Relaxed structures from a DFT study of Hf(MeCp)2Me(OMe) adsorbed on bare Co(0001)

They can include metastable forms and reference structures, such as a clean host or a free molecule. Learned potentials proposed many of the starting structures, and made any amorphous part.

A slab (C14Co112H20HfO, net moment 200.1 μB), relaxed in r2SCAN+rVV10 with the first 56 atoms held:
148
Lattice="13.0347 0 0 -6.5174 11.2884 0 0 0 30" pbc="T T F"
Co 3.724 0.537 5
Co 10.242 0.537 5
Co -0.466 1.344 5
Co 6.052 1.344 5
Co 1.862 2.15 5
Co 8.38 2.15 5
Co 4.19 2.957 5
Co 10.707 2.957 5
Co 0 3.763 5
Co 6.517 3.763 5
Co 2.328 4.569 5
Co 8.845 4.569 5
Co -1.862 5.375 5
Co 4.655 5.375 5
Co 0.466 6.182 5
Co 6.983 6.182 5
Co -3.724 6.988 5
Co 2.793 6.988 5
Co -1.397 7.794 5
Co 5.121 7.794 5
Co 0.931 8.601 5
Co 7.448 8.601 5
Co -3.259 9.407 5
Co 3.259 9.407 5
Co -0.931 10.213 5
Co 5.586 10.213 5
Co -5.121 11.02 5
Co 1.397 11.02 5
Co 5.121 0.269 7.001
Co 11.638 0.269 7.001
Co 0.931 1.075 7.001
Co 7.448 1.075 7.001
Co 3.259 1.881 7.001
Co 9.776 1.881 7.001
Co -0.931 2.688 7.001
Co 5.586 2.688 7.001
Co 1.397 3.494 7.001
Co 7.914 3.494 7.001
Co 3.724 4.3 7.001
Co 10.242 4.3 7.001
Co -0.466 5.107 7.001
Co 6.052 5.107 7.001
Co 1.862 5.913 7.001
Co 8.38 5.913 7.001
Co -2.328 6.719 7.001
Co 4.19 6.719 7.001
Co 0 7.526 7.001
Co 6.517 7.526 7.001
Co -4.19 8.332 7.001
Co 2.328 8.332 7.001
Co -1.862 9.138 7.001
Co 4.655 9.138 7.001
Co 0.466 9.945 7.001
Co 6.983 9.945 7.001
Co -3.724 10.751 7.001
Co 2.793 10.751 7.001
Co 3.731 0.541 9.057
Co 10.248 0.544 9.066
Co -0.461 1.348 9.065
Co 6.059 1.348 9.06
Co 1.865 2.163 9.071
Co 8.387 2.157 9.066
Co 4.194 2.968 9.064
Co 10.714 2.963 9.063
Co 0.014 3.765 9.072
Co 6.528 3.769 9.062
Co 2.332 4.574 9.086
Co 8.852 4.576 9.067
Co -1.858 5.381 9.057
Co 4.659 5.377 9.067
Co 0.478 6.187 9.068
Co 6.99 6.189 9.062
Co -3.719 6.994 9.067
Co 2.795 6.989 9.068
Co -1.391 7.8 9.062
Co 5.129 7.802 9.058
Co 0.936 8.61 9.062
Co 7.456 8.608 9.066
Co -3.252 9.412 9.067
Co 3.266 9.414 9.061
Co -0.925 10.218 9.066
Co 5.594 10.22 9.066
Co -5.113 11.026 9.062
Co 1.403 11.027 9.065
Co 5.131 0.27 10.992
Co 11.642 0.274 10.993
Co 0.934 1.078 10.988
Co 7.454 1.078 10.992
Co 3.272 1.858 10.968
Co 9.779 1.885 10.992
Co -0.926 2.69 10.989
Co 5.592 2.69 10.978
Co 7.916 3.497 10.993
Co 3.74 4.3 11.026
Co 10.242 4.299 10.993
Co -0.489 5.114 10.969
Co 6.056 5.109 10.986
Co 1.86 5.926 11.036
Co 8.384 5.916 10.994
Co -2.325 6.728 10.991
Co 4.211 6.743 10.973
Co 0.004 7.53 10.983
Co 6.527 7.528 10.99
Co -4.186 8.335 10.995
Co 2.332 8.336 10.982
Co -1.859 9.143 10.993
Co 4.658 9.148 10.99
Co 0.471 9.948 10.991
Co 6.986 9.948 10.993
Co -3.724 10.75 10.992
Co 2.798 10.755 10.992
Co 1.395 3.486 11.051
C 2.347 4.567 12.747
H 3.431 4.396 12.934
H 1.656 3.732 13.013
H 1.979 5.594 12.966
H 1.202 7.692 13.742
H 5.021 3.102 13.784
H -0.284 5.184 13.82
H 3.969 7.932 13.932
H 2.774 1.661 14.098
C 4.446 3.02 14.699
H 5.416 7.31 14.745
H -0.144 8.226 14.725
C 0.146 5.236 14.815
C 4.334 7.437 14.84
C 0.835 7.741 14.773
C 3.255 2.255 14.866
O 3.706 6.197 14.996
Hf 2.583 4.673 15.188
H 6.335 4.927 15.258
H 1.507 8.386 15.339
C 0.722 6.391 15.398
H -0.174 3.171 15.584
C 0.198 4.172 15.748
H 4.124 8.084 15.699
C 4.773 3.629 15.923
C 2.843 2.393 16.201
C 5.968 4.482 16.183
H 1.971 1.94 16.646
H 6.776 3.88 16.605
C 1.15 6.023 16.699
C 3.747 3.286 16.847
C 0.818 4.662 16.921
H 5.745 5.285 16.886
H 1.648 6.679 17.399
H 1.004 4.105 17.826
H 3.712 3.585 17.886

A slab (C14Co112H20HfO, net moment 200.1 μB), relaxed in r2SCAN+rVV10 with the first 56 atoms held:
148
Lattice="13.0347 0 0 -6.5174 11.2884 0 0 0 30" pbc="T T F"
Co 3.724 0.537 5
Co 10.242 0.537 5
Co -0.466 1.344 5
Co 6.052 1.344 5
Co 1.862 2.15 5
Co 8.38 2.15 5
Co 4.19 2.957 5
Co 10.707 2.957 5
Co 0 3.763 5
Co 6.517 3.763 5
Co 2.328 4.569 5
Co 8.845 4.569 5
Co -1.862 5.375 5
Co 4.655 5.375 5
Co 0.466 6.182 5
Co 6.983 6.182 5
Co -3.724 6.988 5
Co 2.793 6.988 5
Co -1.397 7.794 5
Co 5.121 7.794 5
Co 0.931 8.601 5
Co 7.448 8.601 5
Co -3.259 9.407 5
Co 3.259 9.407 5
Co -0.931 10.213 5
Co 5.586 10.213 5
Co -5.121 11.02 5
Co 1.397 11.02 5
Co 5.121 0.269 7.001
Co 11.638 0.269 7.001
Co 0.931 1.075 7.001
Co 7.448 1.075 7.001
Co 3.259 1.881 7.001
Co 9.776 1.881 7.001
Co -0.931 2.688 7.001
Co 5.586 2.688 7.001
Co 1.397 3.494 7.001
Co 7.914 3.494 7.001
Co 3.724 4.3 7.001
Co 10.242 4.3 7.001
Co -0.466 5.107 7.001
Co 6.052 5.107 7.001
Co 1.862 5.913 7.001
Co 8.38 5.913 7.001
Co -2.328 6.719 7.001
Co 4.19 6.719 7.001
Co 0 7.526 7.001
Co 6.517 7.526 7.001
Co -4.19 8.332 7.001
Co 2.328 8.332 7.001
Co -1.862 9.138 7.001
Co 4.655 9.138 7.001
Co 0.466 9.945 7.001
Co 6.983 9.945 7.001
Co -3.724 10.751 7.001
Co 2.793 10.751 7.001
Co 3.73 0.548 9.061
Co 10.249 0.546 9.067
Co -0.459 1.35 9.067
Co 6.059 1.352 9.062
Co 1.868 2.156 9.065
Co 8.387 2.158 9.067
Co 4.197 2.965 9.064
Co 10.714 2.964 9.062
Co 0.006 3.768 9.056
Co 6.524 3.77 9.066
Co 2.334 4.575 9.06
Co 8.849 4.574 9.065
Co -1.861 5.39 9.071
Co 4.662 5.383 9.066
Co 0.47 6.196 9.065
Co 6.989 6.19 9.063
Co -3.711 6.992 9.073
Co 2.804 6.996 9.063
Co -1.393 7.801 9.087
Co 5.127 7.803 9.068
Co 0.934 8.603 9.068
Co 7.453 8.608 9.057
Co -3.246 9.413 9.066
Co 3.266 9.415 9.063
Co -0.929 10.215 9.067
Co 5.591 10.221 9.067
Co -5.116 11.026 9.061
Co 1.405 11.029 9.058
Co 5.125 0.274 10.981
Co 11.642 0.274 10.995
Co 0.934 1.081 10.993
Co 7.451 1.086 10.991
Co 3.263 1.887 10.988
Co 9.779 1.886 10.993
Co -0.931 2.689 10.991
Co 5.591 2.694 10.991
Co 1.407 3.496 10.989
Co 7.918 3.5 10.993
Co 3.729 4.304 10.992
Co 10.244 4.305 10.988
Co -0.454 5.086 10.966
Co 6.054 5.111 10.992
Co 1.868 5.918 10.98
Co 8.384 5.917 10.99
Co 4.193 6.723 10.994
Co 0.016 7.529 11.03
Co 6.518 7.525 10.993
Co -4.213 8.341 10.97
Co 2.332 8.336 10.987
Co 4.659 9.143 10.994
Co -1.863 9.153 11.033
Co 0.488 9.971 10.972
Co 6.984 9.954 10.992
Co -3.722 10.757 10.979
Co 2.803 10.755 10.991
Co -2.331 6.715 11.053
C -1.389 7.809 12.756
H -0.308 7.62 12.945
H -2.098 6.986 13.012
H -1.739 8.842 12.969
H 0.284 5.49 13.542
H -1.633 11.007 13.771
H -3.97 8.729 13.905
H 0.987 10.662 13.934
H 3.232 0.226 14.041
H 2.347 7.123 14.337
H -2.075 4.817 14.634
C -0.013 5.676 14.569
C -2.392 11.148 14.55
C -3.478 8.799 14.869
O 0.261 9.098 15.042
C 0.969 10.301 14.971
C -1.262 5.313 15.149
H 4.487 0.643 15.217
Hf -1.166 7.84 15.204
C -2.689 9.896 15.31
H 2.003 10.154 15.298
C 2.189 6.773 15.36
H 2.907 5.97 15.545
C 0.796 6.278 15.552
H 0.499 11.068 15.598
H 8.948 6.903 15.864
C -3.545 7.837 15.903
H 2.415 7.594 16.041
C -1.228 5.695 16.501
C -2.256 9.587 16.621
C 0.02 6.334 16.745
C -2.779 8.323 16.992
H -2.021 5.557 17.219
H -1.62 10.215 17.23
H 0.354 6.74 17.69
H -2.643 7.839 17.947

A slab (C14Co112H20HfO, net moment 200 μB), relaxed in r2SCAN+rVV10 with the first 56 atoms held:
148
Lattice="13.0347 0 0 -6.5174 11.2884 0 0 0 30" pbc="T T F"
Co 3.724 0.537 5
Co 10.242 0.537 5
Co -0.466 1.344 5
Co 6.052 1.344 5
Co 1.862 2.15 5
Co 8.38 2.15 5
Co 4.19 2.957 5
Co 10.707 2.957 5
Co 0 3.763 5
Co 6.517 3.763 5
Co 2.328 4.569 5
Co 8.845 4.569 5
Co -1.862 5.375 5
Co 4.655 5.375 5
Co 0.466 6.182 5
Co 6.983 6.182 5
Co -3.724 6.988 5
Co 2.793 6.988 5
Co -1.397 7.794 5
Co 5.121 7.794 5
Co 0.931 8.601 5
Co 7.448 8.601 5
Co -3.259 9.407 5
Co 3.259 9.407 5
Co -0.931 10.213 5
Co 5.586 10.213 5
Co -5.121 11.02 5
Co 1.397 11.02 5
Co 5.121 0.269 7.001
Co 11.638 0.269 7.001
Co 0.931 1.075 7.001
Co 7.448 1.075 7.001
Co 3.259 1.881 7.001
Co 9.776 1.881 7.001
Co -0.931 2.688 7.001
Co 5.586 2.688 7.001
Co 1.397 3.494 7.001
Co 7.914 3.494 7.001
Co 3.724 4.3 7.001
Co 10.242 4.3 7.001
Co -0.466 5.107 7.001
Co 6.052 5.107 7.001
Co 1.862 5.913 7.001
Co 8.38 5.913 7.001
Co -2.328 6.719 7.001
Co 4.19 6.719 7.001
Co 0 7.526 7.001
Co 6.517 7.526 7.001
Co -4.19 8.332 7.001
Co 2.328 8.332 7.001
Co -1.862 9.138 7.001
Co 4.655 9.138 7.001
Co 0.466 9.945 7.001
Co 6.983 9.945 7.001
Co -3.724 10.751 7.001
Co 2.793 10.751 7.001
Co 3.74 0.543 9.054
Co 10.264 0.54 9.072
Co -0.454 1.337 9.125
Co 6.059 1.353 9.066
Co 1.86 2.145 9.072
Co 8.383 2.157 9.051
Co 4.199 2.967 9.054
Co 10.724 2.962 9.064
Co 0 3.763 9.064
Co 6.525 3.771 9.065
Co 2.34 4.579 9.05
Co 8.852 4.575 9.061
Co -1.856 5.386 9.062
Co 4.666 5.385 9.065
Co 0.474 6.188 9.061
Co 6.993 6.188 9.065
Co -3.717 6.993 9.065
Co 2.802 6.994 9.065
Co -1.389 7.8 9.063
Co 5.13 7.8 9.057
Co 0.935 8.607 9.064
Co 7.455 8.61 9.053
Co -3.252 9.411 9.054
Co 3.26 9.407 9.054
Co -0.923 10.219 9.063
Co 5.588 10.233 9.085
Co -5.118 11.04 9.084
Co 1.4 11.028 9.055
Co 5.131 0.272 10.989
Co 7.45 1.075 10.991
Co 3.28 1.89 10.965
Co 9.748 1.894 10.953
Co -0.932 2.71 11.031
Co 5.596 2.694 10.991
Co 1.423 3.529 10.952
Co 7.915 3.504 10.99
Co 3.736 4.305 10.988
Co 10.241 4.31 10.981
Co -0.461 5.12 10.982
Co 6.058 5.111 10.993
Co 1.868 5.925 10.989
Co 8.384 5.918 10.994
Co -2.323 6.723 10.992
Co 4.194 6.72 10.99
Co 0.004 7.531 10.991
Co 6.52 7.522 10.985
Co -4.178 8.33 10.982
Co 2.327 8.334 10.988
Co -1.853 9.137 10.988
Co 4.648 9.128 10.972
Co 0.465 9.947 10.991
Co 6.994 9.924 10.973
Co -3.702 10.749 10.969
Co 2.781 10.75 10.964
Co 11.617 0.257 11.101
Co 0.968 1.089 11.101
C -0.479 1.491 12.937
H -0.859 2.537 12.92
C 11.731 0.356 13.344
C 0.885 1.174 13.336
H 10.651 0.352 13.402
H 1.681 1.898 13.438
H -3.78 10.16 13.625
H -0.663 4.725 13.807
H 10.198 2.978 13.903
C 6.085 10.682 13.936
C -5.631 11.167 13.942
H 5.775 9.716 14.31
C -4.423 10.473 14.46
C 10.543 2.903 14.929
C -0.807 4.886 14.88
H -1.391 5.806 14.977
H -4.69 9.579 15.023
H -3.833 11.136 15.096
H 0.171 5.065 15.329
Hf -0.513 1.444 15.507
C -1.516 3.741 15.529
H 9.355 1.196 15.725
H 2.689 3.439 15.717
C 10.089 1.972 15.889
O 1.183 2.097 16.1
C 2.128 3.014 16.557
H 6.666 10.31 16.768
C -1.395 3.325 16.882
H 4.909 10.464 16.866
C 5.849 11.02 16.937
C 10.765 2.238 17.103
H 1.652 3.836 17.105
H 2.835 2.518 17.229
H -0.722 3.755 17.609
H 12.455 0.084 17.969
H 10.642 1.697 18.026

A slab (C14Co112H20HfO, net moment 199.5 μB), relaxed in r2SCAN+rVV10 with the first 56 atoms held:
148
Lattice="13.0347 0 0 -6.5174 11.2884 0 0 0 30" pbc="T T F"
Co 3.724 0.537 5
Co 10.242 0.537 5
Co -0.466 1.344 5
Co 6.052 1.344 5
Co 1.862 2.15 5
Co 8.38 2.15 5
Co 4.19 2.957 5
Co 10.707 2.957 5
Co 0 3.763 5
Co 6.517 3.763 5
Co 2.328 4.569 5
Co 8.845 4.569 5
Co -1.862 5.375 5
Co 4.655 5.375 5
Co 0.466 6.182 5
Co 6.983 6.182 5
Co -3.724 6.988 5
Co 2.793 6.988 5
Co -1.397 7.794 5
Co 5.121 7.794 5
Co 0.931 8.601 5
Co 7.448 8.601 5
Co -3.259 9.407 5
Co 3.259 9.407 5
Co -0.931 10.213 5
Co 5.586 10.213 5
Co -5.121 11.02 5
Co 1.397 11.02 5
Co 5.121 0.269 7.001
Co 11.638 0.269 7.001
Co 0.931 1.075 7.001
Co 7.448 1.075 7.001
Co 3.259 1.881 7.001
Co 9.776 1.881 7.001
Co -0.931 2.688 7.001
Co 5.586 2.688 7.001
Co 1.397 3.494 7.001
Co 7.914 3.494 7.001
Co 3.724 4.3 7.001
Co 10.242 4.3 7.001
Co -0.466 5.107 7.001
Co 6.052 5.107 7.001
Co 1.862 5.913 7.001
Co 8.38 5.913 7.001
Co -2.328 6.719 7.001
Co 4.19 6.719 7.001
Co 0 7.526 7.001
Co 6.517 7.526 7.001
Co -4.19 8.332 7.001
Co 2.328 8.332 7.001
Co -1.862 9.138 7.001
Co 4.655 9.138 7.001
Co 0.466 9.945 7.001
Co 6.983 9.945 7.001
Co -3.724 10.751 7.001
Co 2.793 10.751 7.001
Co 8.394 2.159 9.042
Co 10.717 2.968 9.05
Co -5.113 11.019 9.045
Co 1.4 11.024 9.042
Co 10.247 0.549 9.053
Co 3.724 0.553 9.053
Co -0.459 1.351 9.051
Co 6.046 1.366 9.075
Co 1.87 2.162 9.06
Co 4.215 2.985 9.124
Co 0.022 3.77 9.066
Co 6.507 3.753 9.072
Co 2.344 4.56 9.13
Co 8.848 4.584 9.057
Co -1.85 5.384 9.052
Co 4.636 5.375 9.099
Co 0.488 6.186 9.058
Co 6.989 6.205 9.066
Co -3.715 6.99 9.068
Co 2.814 6.996 9.073
Co -1.389 7.799 9.059
Co 5.13 7.798 9.086
Co 0.939 8.606 9.052
Co 7.451 8.598 9.073
Co -3.252 9.409 9.059
Co 3.276 9.418 9.054
Co -0.927 10.216 9.051
Co 5.589 10.215 9.06
Co 7.477 1.065 10.94
Co 5.109 0.242 10.955
Co 11.639 0.281 10.97
Co 0.917 1.055 10.959
Co 3.263 1.89 10.979
Co 9.78 1.891 10.978
Co -0.94 2.69 10.973
Co 1.384 3.451 11.049
Co 7.942 3.507 10.967
Co 10.256 4.306 10.967
Co -0.463 5.118 10.968
Co 6.085 5.105 10.97
Co 8.364 5.909 11.01
Co 1.883 5.967 11.001
Co -2.323 6.725 10.985
Co 0 7.529 10.981
Co -4.184 8.329 10.985
Co 2.305 8.368 10.955
Co -1.861 9.132 10.987
Co 4.648 9.176 11.026
Co 0.465 9.952 10.977
Co 7.005 9.963 10.962
Co -3.718 10.743 10.976
Co 2.797 10.767 10.968
Co 5.625 2.64 11.132
Co 4.222 6.739 11.061
Co 6.527 7.534 11.071
Co 3.721 4.328 11.22
C 5.07 7.971 12.695
H 1.161 3.696 12.774
C 2.284 3.703 12.976
H 2.348 5.918 13.015
H 4.738 8.977 13.035
C 2.925 4.984 13.122
H 6.078 7.842 13.12
O 5.913 2.457 13.225
H 4.406 7.257 13.202
Hf 6.046 4.404 13.411
H 2.665 0.759 13.516
H 9.119 5.349 13.52
H 5.069 0.63 13.631
H 6.845 0.666 13.65
H 8.846 2.266 13.584
C 5.943 1.226 13.916
C 2.75 2.844 14.046
H 1.195 1.386 14.224
C 3.867 4.882 14.241
C 8.324 5.122 14.22
C 2.287 1.451 14.282
H 7.362 7.106 14.504
C 8.902 2.624 14.62
C 7.395 6.055 14.747
H 9.958 2.818 14.822
C 3.641 3.565 14.805
C 8.097 3.863 14.831
H 4.018 5.751 14.876
H 5.923 1.401 14.996
H 2.608 1.086 15.259
H 8.571 1.819 15.276
H 4.142 3.181 15.687
C 7.002 4.025 15.714
C 6.577 5.377 15.674
H 6.585 3.248 16.339
H 5.787 5.811 16.266

The free adsorbate (C14H20HfO), relaxed in r2SCAN+rVV10:
36
C14H20HfO
Hf -0.228 -0.316 -0.075
C 0.787 -1.952 1.521
C 1.752 -1.83 0.49
C 3.119 -1.25 0.62
C 1.17 -2.344 -0.686
C -0.128 -2.832 -0.377
C -0.358 -2.607 0.991
H 0.928 -1.648 2.549
H 3.411 -0.729 -0.292
H 3.855 -2.037 0.811
H 3.171 -0.539 1.445
H 1.632 -2.352 -1.661
H -0.817 -3.28 -1.076
H -1.253 -2.859 1.539
C -1.082 1.509 1.439
C -1.671 1.778 0.18
C -1.409 2.96 -0.697
C -2.543 0.701 -0.107
C -2.499 -0.219 0.965
C -1.587 0.28 1.925
H -0.352 2.134 1.935
H -2.341 3.344 -1.116
H -0.753 2.711 -1.535
H -0.936 3.765 -0.135
H -3.14 0.602 -1.001
H -3.067 -1.134 1.038
H -1.333 -0.184 2.865
C -0.886 -0.488 -2.227
H -1.153 0.493 -2.634
H -0.069 -0.881 -2.839
H -1.749 -1.143 -2.386
C 1.926 2.107 -0.289
O 1.233 0.908 -0.386
H 2.042 2.562 -1.279
H 2.927 1.945 0.128
H 1.402 2.827 0.354

A slab (C14Co112H20HfO, net moment 185.9 μB), relaxed in rev-vdW-DF2 with the first 56 atoms held:
148
Lattice="13.0856 0 0 -6.5428 11.3324 0 0 0 30.117" pbc="T T F"
Co 3.738 0.539 5.019
Co 10.282 0.539 5.019
Co -0.468 1.349 5.019
Co 6.076 1.349 5.019
Co 1.869 2.158 5.019
Co 8.413 2.158 5.019
Co 4.206 2.969 5.019
Co 10.749 2.969 5.019
Co 0 3.778 5.019
Co 6.542 3.778 5.019
Co 2.337 4.587 5.019
Co 8.879 4.587 5.019
Co -1.869 5.396 5.019
Co 4.673 5.396 5.019
Co 0.468 6.206 5.019
Co 7.01 6.206 5.019
Co -3.739 7.015 5.019
Co 2.804 7.015 5.019
Co -1.402 7.824 5.019
Co 5.141 7.824 5.019
Co 0.935 8.634 5.019
Co 7.477 8.634 5.019
Co -3.272 9.444 5.019
Co 3.272 9.444 5.019
Co -0.935 10.253 5.019
Co 5.608 10.253 5.019
Co -5.141 11.063 5.019
Co 1.402 11.063 5.019
Co 5.141 0.27 7.028
Co 11.683 0.27 7.028
Co 0.935 1.079 7.028
Co 7.477 1.079 7.028
Co 3.272 1.888 7.028
Co 9.814 1.888 7.028
Co -0.935 2.698 7.028
Co 5.608 2.698 7.028
Co 1.402 3.508 7.028
Co 7.945 3.508 7.028
Co 3.738 4.317 7.028
Co 10.282 4.317 7.028
Co -0.468 5.127 7.028
Co 6.076 5.127 7.028
Co 1.869 5.936 7.028
Co 8.413 5.936 7.028
Co -2.337 6.745 7.028
Co 4.206 6.745 7.028
Co 0 7.555 7.028
Co 6.542 7.555 7.028
Co -4.206 8.364 7.028
Co 2.337 8.364 7.028
Co -1.869 9.174 7.028
Co 4.673 9.174 7.028
Co 0.468 9.984 7.028
Co 7.01 9.984 7.028
Co -3.739 10.793 7.028
Co 2.804 10.793 7.028
Co 3.745 0.543 9.072
Co 10.289 0.541 9.078
Co -0.461 1.349 9.078
Co 6.083 1.35 9.075
Co 1.875 2.159 9.075
Co 8.42 2.159 9.078
Co 4.214 2.97 9.076
Co 10.756 2.969 9.075
Co 0.007 3.776 9.068
Co 6.55 3.778 9.078
Co 2.345 4.587 9.074
Co 8.884 4.586 9.076
Co -1.868 5.402 9.077
Co 4.682 5.397 9.078
Co 0.477 6.213 9.072
Co 7.018 6.207 9.076
Co -3.727 7.012 9.078
Co 2.815 7.016 9.074
Co -1.397 7.825 9.079
Co 5.148 7.826 9.078
Co 0.941 8.63 9.074
Co 7.483 8.635 9.071
Co -3.259 9.446 9.075
Co 3.278 9.445 9.076
Co -0.933 10.251 9.075
Co 5.614 10.254 9.078
Co -5.135 11.063 9.074
Co 1.41 11.065 9.071
Co 5.147 0.275 11.011
Co 11.689 0.271 11.025
Co 0.94 1.081 11.022
Co 7.484 1.087 11.023
Co 3.279 1.89 11.018
Co 9.82 1.89 11.025
Co -0.931 2.696 11.021
Co 5.615 2.701 11.024
Co 1.414 3.505 11.02
Co 7.952 3.512 11.024
Co 3.746 4.317 11.024
Co 10.286 4.316 11.016
Co -0.451 5.099 10.991
Co 6.08 5.129 11.024
Co 1.881 5.936 11.01
Co 8.417 5.936 11.018
Co 4.21 6.746 11.024
Co 0.01 7.555 11.039
Co 6.544 7.555 11.024
Co -4.229 8.372 10.998
Co 2.345 8.364 11.016
Co -1.866 9.178 11.045
Co 4.679 9.176 11.025
Co 0.493 10.007 10.998
Co 7.012 9.989 11.023
Co -3.736 10.798 11.01
Co 2.815 10.795 11.022
Co -2.333 6.744 11.059
C -1.388 7.818 12.738
H -0.296 7.621 12.935
H -2.111 6.987 12.988
H -1.736 8.862 12.962
H 0.417 5.534 13.548
H -1.8 11.014 13.759
H -3.971 8.753 13.879
H 1.042 10.627 13.997
H 3.213 0.318 14.356
H -2.016 4.787 14.441
C 0.042 5.676 14.565
H 2.423 7.13 14.571
C -2.403 11.15 14.675
C -3.494 8.781 14.862
C -1.245 5.273 15.039
C 1.016 10.242 15.033
O 0.247 9.07 15.085
Hf -1.183 7.803 15.211
H 4.691 0.501 15.336
H 2.053 10.037 15.349
C -2.71 9.859 15.369
C 0.774 6.238 15.635
C 2.183 6.737 15.57
H 0.588 11.022 15.686
H 2.886 5.915 15.777
H 8.947 6.838 15.763
C -3.59 7.773 15.857
H 2.363 7.531 16.308
C -1.312 5.592 16.41
C -2.306 9.491 16.68
C -0.089 6.237 16.772
C -2.846 8.211 16.987
H -2.157 5.409 17.068
H -1.681 10.095 17.336
H 0.174 6.599 17.766
H -2.732 7.682 17.93

A slab (C14Co112H20HfO, net moment 188.7 μB), relaxed in vdW-DF2 with the first 56 atoms held:
148
Lattice="13.4975 0 0 -6.7487 11.6892 0 0 0 31.065" pbc="T T F"
Co 3.856 0.556 5.177
Co 10.606 0.556 5.177
Co -0.483 1.392 5.177
Co 6.267 1.392 5.177
Co 1.928 2.226 5.177
Co 8.678 2.226 5.177
Co 4.339 3.062 5.177
Co 11.087 3.062 5.177
Co 0 3.897 5.177
Co 6.748 3.897 5.177
Co 2.411 4.731 5.177
Co 9.159 4.731 5.177
Co -1.928 5.566 5.177
Co 4.82 5.566 5.177
Co 0.482 6.402 5.177
Co 7.231 6.402 5.177
Co -3.856 7.236 5.177
Co 2.892 7.236 5.177
Co -1.447 8.071 5.177
Co 5.303 8.071 5.177
Co 0.964 8.906 5.177
Co 7.712 8.906 5.177
Co -3.375 9.741 5.177
Co 3.375 9.741 5.177
Co -0.964 10.576 5.177
Co 5.784 10.576 5.177
Co -5.303 11.411 5.177
Co 1.447 11.411 5.177
Co 5.303 0.279 7.249
Co 12.051 0.279 7.249
Co 0.964 1.113 7.249
Co 7.712 1.113 7.249
Co 3.375 1.948 7.249
Co 10.123 1.948 7.249
Co -0.964 2.783 7.249
Co 5.784 2.783 7.249
Co 1.447 3.618 7.249
Co 8.195 3.618 7.249
Co 3.856 4.453 7.249
Co 10.606 4.453 7.249
Co -0.483 5.288 7.249
Co 6.267 5.288 7.249
Co 1.928 6.123 7.249
Co 8.677 6.123 7.249
Co -2.411 6.957 7.249
Co 4.339 6.957 7.249
Co 0 7.793 7.249
Co 6.748 7.793 7.249
Co -4.339 8.628 7.249
Co 2.411 8.628 7.249
Co -1.928 9.462 7.249
Co 4.82 9.462 7.249
Co 0.483 10.298 7.249
Co 7.231 10.298 7.249
Co -3.856 11.133 7.249
Co 2.892 11.133 7.249
Co 3.865 0.559 9.365
Co 10.616 0.559 9.364
Co -0.471 1.393 9.365
Co 6.276 1.395 9.364
Co 1.938 2.227 9.367
Co 8.687 2.229 9.364
Co 4.348 3.062 9.366
Co 11.098 3.062 9.364
Co 0.011 3.897 9.363
Co 6.758 3.898 9.366
Co 2.42 4.731 9.361
Co 9.168 4.733 9.365
Co -1.92 5.566 9.361
Co 4.83 5.567 9.365
Co 0.489 6.41 9.373
Co 7.24 6.403 9.365
Co -3.848 7.238 9.363
Co 2.904 7.237 9.361
Co -1.43 8.07 9.373
Co 5.313 8.073 9.364
Co 0.969 8.899 9.371
Co 7.722 8.908 9.366
Co -3.366 9.742 9.364
Co 3.384 9.744 9.361
Co -0.957 10.579 9.359
Co 5.795 10.578 9.364
Co -5.293 11.412 9.365
Co 1.457 11.414 9.358
Co 0.495 10.318 11.341
Co 5.31 0.285 11.362
Co 12.062 0.282 11.363
Co 0.973 1.115 11.366
Co 7.722 1.123 11.362
Co 3.383 1.951 11.368
Co 10.133 1.953 11.364
Co -0.955 2.782 11.366
Co 5.793 2.787 11.368
Co 1.457 3.619 11.365
Co 8.203 3.621 11.366
Co 3.867 4.453 11.366
Co 10.611 4.452 11.363
Co -0.475 5.274 11.353
Co 6.274 5.29 11.367
Co 1.947 6.116 11.351
Co 8.679 6.123 11.365
Co -2.416 6.953 11.353
Co 4.349 6.96 11.364
Co 0.005 7.792 11.406
Co 6.756 7.795 11.366
Co -4.336 8.631 11.364
Co 2.431 8.634 11.352
Co -1.931 9.474 11.352
Co 4.834 9.467 11.361
Co 7.238 10.301 11.366
Co -3.852 11.139 11.366
Co 2.904 11.14 11.36
H 0.314 7.757 13.564
H -0.92 9 13.975
H 2.584 11.357 14.09
C -0.429 8.084 14.316
H 1.871 5.959 14.397
H -1.181 7.298 14.43
H 4.08 7.75 14.435
H -1.249 11.286 14.634
H 3.956 10.67 14.988
C 2.886 10.9 15.042
H 6.872 0.497 15.286
O 2.137 9.715 15.266
C 1.897 6.234 15.442
H 4.958 6.554 15.391
C 5.927 0.016 15.549
C 4.243 7.382 15.452
H 2.72 11.63 15.844
H 5.244 0.798 15.895
H 4.709 8.184 16.029
C 2.954 6.925 16.086
H -0.032 5.394 16.217
Hf 0.873 8.532 16.183
H -2.318 9.237 16.22
C 0.886 5.928 16.41
C -0.633 10.649 16.611
C -1.461 9.505 16.821
C 2.57 7.098 17.452
C 0.37 10.626 17.622
C 1.313 6.442 17.656
H 1.16 11.353 17.738
C -0.977 8.787 17.948
H 3.168 7.575 18.215
H -1.406 7.887 18.359
C 0.169 9.479 18.443
H 0.782 6.371 18.592
H 0.759 9.202 19.303

The free adsorbate (C14H20HfO), relaxed in rev-vdW-DF2:
36
C14H20HfO
Hf 0.23 -0.272 -0.141
C -1.217 -1.252 -1.939
C -1.817 -1.697 -0.728
C -3.172 -1.322 -0.218
C -0.89 -2.556 -0.094
C 0.257 -2.689 -0.931
C 0.046 -1.9 -2.081
H -1.68 -0.583 -2.662
H -3.186 -1.285 0.88
H -3.926 -2.058 -0.541
H -3.486 -0.338 -0.595
H -1.027 -3.025 0.877
H 1.139 -3.285 -0.712
H 0.731 -1.784 -2.916
C 0.536 2.133 -0.859
C 1.525 1.921 0.138
C 1.613 2.595 1.473
C 2.434 0.956 -0.377
C 2.016 0.586 -1.68
C 0.83 1.31 -1.978
H -0.318 2.802 -0.767
H 2.523 3.21 1.54
H 1.648 1.868 2.299
H 0.751 3.254 1.642
H 3.306 0.572 0.145
H 2.519 -0.123 -2.333
H 0.261 1.26 -2.902
C 1.58 -1.226 1.412
H 1.971 -0.471 2.116
H 1.007 -1.958 2.005
H 2.452 -1.758 0.996
C -1.752 1.454 1.804
O -1.051 0.47 1.111
H -1.44 1.474 2.864
H -2.839 1.258 1.773
H -1.575 2.459 1.378
